Relaxed crystal structures

Cs3Bi2Cl9 (P-3m1), relaxed in r2SCAN:
{"group": "P-3m1", "cell": {"a": 7.686, "c": 9.506}, "sites": [["Cs", "1a", 0, 0, 0], ["Cs", "2d", "1/3", "2/3", 0.6589], ["Bi", "2d", "1/3", "2/3", 0.1872], ["Cl", "3e", 0.5, 0, 0], ["Cl", "6i", 0.1701, 0.8299, 0.335]]}

BiClF8 (Cmcm), relaxed in r2SCAN:
{"group": "Cmcm", "cell": {"a": 8.105, "b": 7.746, "c": 10.777}, "sites": [["Bi", "4a", 0, 0, 0], ["Cl", "4c", 0, 0.4163, 0.25], ["F", "8f", 0, 0.2252, 0.1009], ["F", "8f", 0, 0.5552, 0.141], ["F", "16h", 0.1728, 0.9026, 0.1098]]}

KBiCl2F6 (P63/mmc), relaxed in r2SCAN:
{"group": "P6_3/mmc", "cell": {"a": 6.578, "c": 10.89}, "sites": [["K", "2c", "1/3", "2/3", 0.25], ["Bi", "2a", 0, 0, 0], ["Cl", "4f", "1/3", "2/3", 0.6585], ["F", "12k", 0.1447, 0.2894, 0.1047]]}

KBiCl2F6 (C2/m), no spin, relaxed in r2SCAN:
{"group": "C2/m", "cell": {"a": 11.365, "b": 6.515, "c": 10.547, "beta": 91.53}, "sites": [["K", "4i", 0.3296, 0, 0.2474], ["Bi", "2a", 0, 0, 0], ["Bi", "2c", 0, 0, 0.5], ["Cl", "4i", 0.2932, 0, 0.8302], ["Cl", "4i", 0.3676, 0, 0.661], ["F", "4i", 0.1116, 0, 0.3561], ["F", "4i", 0.171, 0, 0.0561], ["F", "8j", 0.036, 0.2189, 0.8739], ["F", "8j", 0.0977, 0.2191, 0.5854]]}

KBiClF6 (Cm), relaxed in r2SCAN:
{"group": "Cm", "cell": {"a": 11.193, "b": 6.466, "c": 10.591, "beta": 90.87}, "sites": [["K", "2a", 0.3296, 0, 0.2474], ["K", "2a", 0.6703, 0, 0.7507], ["Bi", "2a", -0.0042, 0, -0.0002], ["Bi", "2a", 0.0039, 0, 0.4982], ["Cl", "2a", 0.2933, 0, 0.8278], ["Cl", "2a", 0.3719, 0, 0.6602], ["F", "2a", 0.1153, 0, 0.3516], ["F", "2a", 0.8911, 0, 0.6431], ["F", "2a", 0.1684, 0, 0.0577], ["F", "2a", 0.8245, 0, 0.9423], ["F", "4b", 0.0355, 0.221, 0.8752], ["F", "4b", 0.9578, 0.219, 0.1267], ["F", "4b", 0.1043, 0.2196, 0.5805], ["F", "4b", 0.9054, 0.2207, 0.4134]]}

RbBiClF6 (Cm), relaxed in r2SCAN:
{"group": "Cm", "cell": {"a": 11.581, "b": 6.655, "c": 10.774, "beta": 90.36}, "sites": [["Rb", "2a", 0.3296, 0, 0.2474], ["Rb", "2a", 0.673, 0, 0.7528], ["Bi", "2a", 0.9978, 0, 0.0003], ["Bi", "2a", 0.0039, 0, 0.5], ["Cl", "2a", 0.2918, 0, 0.828], ["Cl", "2a", 0.3701, 0, 0.6634], ["F", "2a", 0.1097, 0, 0.3535], ["F", "2a", 0.8969, 0, 0.6451], ["F", "2a", 0.1663, 0, 0.0493], ["F", "2a", 0.8304, 0, 0.9519], ["F", "4b", 0.0316, 0.2146, 0.8758], ["F", "4b", 0.9657, 0.2128, 0.1268], ["F", "4b", 0.1016, 0.2134, 0.579], ["F", "4b", 0.9074, 0.2142, 0.4191]]}

KBiClF7 (C2/m), relaxed in r2SCAN:
{"group": "C2/m", "cell": {"a": 11.078, "b": 6.542, "c": 10.232, "beta": 88.94}, "sites": [["K", "4i", 0.333, 0, 0.255], ["Bi", "2a", 0, 0, 0], ["Bi", "2c", 0, 0, 0.5], ["Cl", "4i", 0.3069, 0, 0.8334], ["F", "4i", 0.396, 0, 0.7027], ["F", "4i", 0.1063, 0, 0.339], ["F", "4i", 0.1784, 0, 0.0413], ["F", "8j", 0.0349, 0.2174, 0.8682], ["F", "8j", 0.1055, 0.2161, 0.5764]]}

RbBiClF6 (P-1), relaxed in r2SCAN:
{"group": "P-1", "cell": {"a": 5.154, "b": 6.835, "c": 19.264, "alpha": 92.63, "beta": 90.99, "gamma": 100.57}, "sites": [["Bi", "2i", 0.0095, 0.2642, 0.0991], ["Bi", "2i", 0.0285, 0.7916, 0.3023], ["Rb", "2i", 0.5111, 0.7643, 0.1019], ["Rb", "2i", 0.5257, 0.2929, 0.2971], ["Cl", "2i", -0.1107, 0.1796, 0.4507], ["Cl", "2i", 0.5946, 0.3096, 0.4849], ["F", "2i", 0.3344, 0.3235, 0.0424], ["F", "2i", 0.6844, 0.2055, 0.156], ["F", "2i", 0.2265, 0.4019, 0.1808], ["F", "2i", 0.7919, 0.1255, 0.0179], ["F", "2i", 0.933, 0.5311, 0.0757], ["F", "2i", 0.0864, 0.9984, 0.1239], ["F", "2i", 0.3514, 0.8555, 0.2446], ["F", "2i", 0.7076, 0.7189, 0.3589], ["F", "2i", 0.2372, 0.9489, 0.3816], ["F", "2i", 0.8165, 0.6482, 0.2205], ["F", "2i", 0.9351, 0.0526, 0.2762], ["F", "2i", 0.1226, 0.5305, 0.3271]]}
